Relaxed structures from a DFT study of the gas-phase abstraction WH2Cp2 + OH → WHCp2 + H2O

They can include metastable forms and fragments. Learned potentials proposed many of the starting structures.

The products' complex (10 C, 13 H, 1 O and 1 W atoms, doublet), relaxed in ωB97X-D3(BJ):
25
pbc="F F F"
W 0.088 -0.292 0.214
C -1.327 -2.012 -0.002
H -1.762 -2.552 0.837
C -0.159 -2.399 -0.738
H 0.495 -3.24 -0.51
C 0.006 -1.487 -1.812
H 0.822 -1.502 -2.532
C -1.037 -0.521 -1.775
H -1.184 0.289 -2.488
C -1.876 -0.847 -0.652
H -2.801 -0.339 -0.381
C 1.428 1.278 1.345
H 2.408 1.594 0.99
C 0.191 1.873 0.975
H 0.07 2.748 0.338
C -0.85 1.131 1.633
H -1.913 1.368 1.608
C -0.235 0.072 2.397
H -0.741 -0.625 3.063
C 1.182 0.18 2.209
H 1.939 -0.471 2.644
H 1.566 -0.083 -0.635
H 0.893 1.487 -1.691
O 0.952 2.214 -2.34
H 1.845 2.138 -2.695

The reactants' complex (10 C, 13 H, 1 O and 1 W atoms, doublet), relaxed in ωB97X-D3(BJ):
25
pbc="F F F"
W -0.053 0.595 -0.164
C -0.109 1.626 -2.265
H -0.302 2.688 -2.395
C -1.099 0.591 -2.274
H -2.167 0.733 -2.423
C -0.439 -0.646 -2.074
H -0.908 -1.626 -2.025
C 0.965 -0.374 -1.953
H 1.742 -1.111 -1.755
C 1.167 1.024 -2.1
H 2.116 1.547 -2
C 0.804 -1.469 2.348
H 1.733 -1.891 2.736
C 0.142 -0.344 2.849
H 0.448 0.247 3.716
C -0.96 -0.037 1.989
H -1.78 0.636 2.241
C -1.029 -1.085 0.993
H -1.932 -1.384 0.457
C 0.123 -1.912 1.19
H 0.388 -2.78 0.582
H -0.428 2.238 -0.023
H -1.717 0.938 -0.123
O 1.633 0.941 0.757
H 1.661 0.853 1.714
